LiAg2NbSe3S (Cm)

LiAg2NbSe3S was modelled from LiAg2NbSe4 (P-42m; itself a constructed crystal) by replacing 25% of the Se by S in an ordered pattern.

How was it computed?
The geometry is from HSE06 (420 eV cutoff) under symmetry constraints. Values from r2SCAN and the machine-learned potential PET-OMat-S follow a separate relaxation.

Computing times, on virtual CPUs of a shared Intel Xeon server
Method | k-points | One run
HSE06 | 3×3×3 | 3.7 min on 1 CPU
r2SCAN | 4×4×4 | 1.7 min on 1 CPU
PBE0 | 3×3×3 | 3.1 min on 1 CPU
PET-OMat-S | n/a | under 1 s on 1 CPU
One run is the wall time to compute the 8-atom cell from scratch, at fixed geometry with those k-points, plus any analysis of its bands, orbitals and charges, which differs between methods. Semilocal runs correct the energies, forces and stresses of HSE06 and PBE0 for a coarse k-mesh, and a single run's time leaves them out.

The formation energy's elemental references include the S8 molecule. The HSE06 k-mesh is coarse, which can put its gap about 0.05 eV off.

Where are the atoms?
The crystal is monoclinic (Cm). Its primitive cell in POSCAR format:
LiAg2NbSe3S
1.0
6.149 0.0628 -0.0737
0.0628 6.149 -0.0737
-0.0783 -0.0783 6.346
Li S Se Nb Ag
1 1 3 1 2
Direct
0.0062 0.0062 0.0032
0.2046 0.2046 0.2838
0.2298 0.7798 0.7315
0.7788 0.7788 0.2577
0.7798 0.2298 0.7315
0.0005 0.0005 0.4988
0.4997 0.0006 0.4968
0.0006 0.4997 0.4968

What does the calculation predict?
Property | Method and value
Band gap (eV) | HSE06 gives 2.12, r2SCAN gives 1.48
Formation energy (eV/atom) | HSE06 gives −0.778, r2SCAN gives −0.760, PET-OMat-S gives −0.668
Volume per atom (Å³) | HSE06 gives 29.98, r2SCAN gives 29.21, PET-OMat-S gives 29.69
Bulk modulus (GPa) | PET-OMat-S gives 17
Harmonic-mean electron mass (m_e) | r2SCAN gives 1.240

In HSE06 the gap is indirect. PBE0 typically makes a semiconductor's gap 0.5 eV too wide. The hybrid PBE0 in a DFT program disagrees on the band gap, giving 2.85 eV.

What is known of its stability?
At 0 K, HSE06 finds no imaginary vibration at the zone centre.